Relaxed structures from a DFT study of a free-standing (001) film of 6 cation layers cut from θ (C2/m) Al2O3; indexed on a 11.8 × 2.9 × 5.6 Å cell, 2×1 cell, with 3 HF taken up on each face per 34 Å² cell

They can include metastable forms, forms that only their symmetry keeps from distorting, and reference structures, such as a clean host or a free molecule. Many lattices were held, and may come from another functional. Learned potentials proposed many of the starting structures, and made any amorphous part.

A film (24 Al, 6 F, 6 H and 36 O atoms), relaxed in r2SCAN+rVV10:
72
Lattice="5.8074 0 0 1.4518 5.8857 0 0 0 34.1" pbc="T T F"
H 0.743 2.728 7.043
H 5.044 2.753 7.025
O 5.807 3.347 7.016
F 4.32 1.543 8.446
F 1.494 1.558 8.439
H 5.807 3.626 8.553
F 2.903 3.726 9.573
O 5.809 3.709 9.564
Al 1.455 0.914 9.966
Al 4.352 0.886 9.968
O 1.464 5.841 10.22
O 4.342 5.832 10.234
Al 1.435 4.035 10.634
Al 4.372 4.028 10.633
O 1.465 2.19 11.248
O 4.342 2.18 11.245
O 2.904 4.183 11.967
O 5.807 4.181 11.982
Al 2.904 2.343 12.59
Al 5.808 2.343 12.594
O 2.904 0.509 12.925
O 5.807 0.509 12.917
Al 2.904 5.462 13.22
Al 5.807 5.465 13.228
O 1.452 2.669 13.733
O 4.356 2.669 13.732
O 2.903 5.057 14.923
O 5.808 5.057 14.928
Al 1.452 2.267 15.437
Al 4.355 2.268 15.437
O 2.904 1.328 15.728
O 5.807 1.328 15.726
Al 1.453 5.38 16.059
Al 4.355 5.38 16.059
O 1.453 3.552 16.688
O 4.356 3.553 16.687
O 2.905 5.539 17.412
O 5.809 5.539 17.413
Al 2.905 3.712 18.041
Al 5.81 3.712 18.042
O 2.905 1.877 18.374
O 5.809 1.877 18.372
Al 1.453 0.938 18.663
Al 4.357 0.938 18.664
O 1.455 4.034 19.177
O 4.357 4.034 19.173
O 1.455 0.537 20.368
O 4.359 0.537 20.369
Al 1.455 3.629 20.881
Al 4.359 3.625 20.873
O 2.907 2.696 21.184
O 5.811 2.696 21.176
Al 2.908 0.862 21.507
Al 5.812 0.862 21.51
O 1.456 4.907 22.134
O 4.36 4.91 22.119
O 1.442 1.014 22.852
O 4.374 1.025 22.856
Al 2.925 5.056 23.467
Al 5.796 5.063 23.468
O 2.896 3.249 23.881
O 5.825 3.259 23.867
Al 1.453 2.29 24.135
Al 4.364 2.319 24.134
F 1.458 5.364 24.528
O 4.359 5.382 24.537
H 4.361 5.466 25.548
F 1.414 1.649 25.663
F 4.396 1.662 25.655
H 2.171 0.491 27.049
H 3.677 0.446 27.082
O 4.358 5.748 27.084

A film (24 Al, 6 F, 6 H and 36 O atoms), relaxed in r2SCAN+rVV10:
72
Lattice="5.8074 0 0 1.4518 5.8857 0 0 0 34.4" pbc="T T F"
H 4.743 3.9 7.002
O 5.556 3.482 7.306
H 5.32 2.55 7.429
F 4.311 1.506 8.736
F 1.411 1.583 8.753
H 5.755 3.683 8.875
F 2.886 3.731 9.884
O 5.783 3.718 9.878
Al 1.426 0.927 10.27
Al 4.331 0.891 10.278
O 1.441 5.844 10.541
O 4.316 5.843 10.537
Al 1.416 4.04 10.943
Al 4.348 4.04 10.952
O 1.444 2.199 11.561
O 4.321 2.187 11.553
O 2.885 4.19 12.28
O 5.786 4.187 12.294
Al 2.884 2.348 12.901
Al 5.79 2.349 12.905
O 2.886 0.514 13.235
O 5.789 0.516 13.231
Al 2.886 5.469 13.533
Al 5.789 5.472 13.541
O 1.434 2.675 14.045
O 4.337 2.673 14.043
O 2.888 5.064 15.237
O 5.792 5.063 15.241
Al 1.437 2.274 15.75
Al 4.34 2.274 15.749
O 2.888 1.335 16.041
O 5.792 1.335 16.04
Al 1.437 5.386 16.374
Al 4.34 5.386 16.373
O 1.439 3.558 17.003
O 4.342 3.559 17.001
O 2.891 5.546 17.726
O 5.796 5.545 17.728
Al 2.893 3.717 18.355
Al 5.798 3.718 18.356
O 2.894 1.883 18.689
O 5.798 1.883 18.688
Al 1.442 0.944 18.979
Al 4.346 0.944 18.979
O 1.443 4.04 19.492
O 4.345 4.04 19.488
O 1.445 0.544 20.684
O 4.349 0.544 20.685
Al 1.444 3.636 21.196
Al 4.349 3.632 21.188
O 2.897 2.703 21.5
O 5.8 2.704 21.492
Al 2.897 0.869 21.823
Al 5.801 0.87 21.827
O 4.351 4.917 22.435
O 1.447 4.914 22.45
O 1.434 1.021 23.169
O 4.365 1.032 23.173
Al 2.917 5.062 23.783
Al 5.788 5.07 23.784
O 2.889 3.256 24.198
O 5.819 3.266 24.185
Al 1.447 2.297 24.452
Al 4.358 2.326 24.451
F 1.451 5.371 24.846
O 4.351 5.389 24.853
H 4.354 5.472 25.864
F 1.41 1.655 25.981
F 4.392 1.671 25.973
H 2.16 0.476 27.38
H 3.667 0.467 27.382
O 4.362 5.75 27.398

A film (24 Al, 6 F, 6 H and 36 O atoms), relaxed in r2SCAN+rVV10:
72
Lattice="5.8074 0 0 1.4518 5.8857 0 0 0 34.4" pbc="T T F"
H 4.733 4.653 7.015
O 5.542 4.861 7.49
H 5.533 5.822 7.626
F 1.459 1.541 8.715
F 4.305 1.479 8.699
H 5.732 3.971 8.898
O 5.769 3.676 9.846
F 2.877 3.722 9.864
Al 1.42 0.909 10.236
Al 4.324 0.895 10.255
O 4.316 5.83 10.52
O 7.235 5.829 10.504
Al 1.404 4.024 10.917
Al 4.339 4.031 10.932
O 1.43 2.184 11.532
O 4.312 2.181 11.53
O 2.871 4.177 12.257
O 5.776 4.172 12.274
Al 2.87 2.336 12.877
Al 5.777 2.337 12.883
O 2.872 0.502 13.212
O 5.775 0.503 13.204
Al 2.872 5.457 13.508
Al 5.776 5.46 13.517
O 1.421 2.659 14.022
O 4.323 2.659 14.02
O 2.872 5.05 15.212
O 5.777 5.049 15.217
Al 1.421 2.258 15.726
Al 4.324 2.259 15.725
O 2.873 1.319 16.018
O 5.776 1.319 16.016
Al 1.422 5.371 16.349
Al 4.324 5.37 16.348
O 1.422 3.542 16.978
O 4.325 3.543 16.977
O 2.874 5.529 17.702
O 5.778 5.529 17.704
Al 2.874 3.701 18.331
Al 5.779 3.702 18.332
O 2.875 1.867 18.666
O 5.778 1.867 18.664
Al 1.423 0.928 18.955
Al 4.327 0.927 18.955
O 1.424 4.023 19.468
O 4.326 4.023 19.464
O 1.424 0.525 20.659
O 4.328 0.525 20.66
Al 1.425 3.617 21.172
Al 4.329 3.613 21.164
O 2.877 2.684 21.476
O 5.78 2.685 21.467
Al 2.877 0.849 21.799
Al 5.78 0.85 21.802
O 1.425 4.895 22.426
O 4.329 4.897 22.411
O 1.411 1.002 23.144
O 4.343 1.012 23.148
Al 2.894 5.042 23.759
Al 5.765 5.05 23.76
O 2.866 3.236 24.173
O 5.795 3.246 24.16
Al 1.423 2.277 24.427
Al 4.334 2.305 24.426
F 1.427 5.351 24.821
O 4.328 5.37 24.829
H 4.329 5.453 25.84
F 4.364 1.647 25.947
F 1.383 1.638 25.957
H 2.141 0.486 27.329
H 3.646 0.421 27.385
O 4.319 5.733 27.377
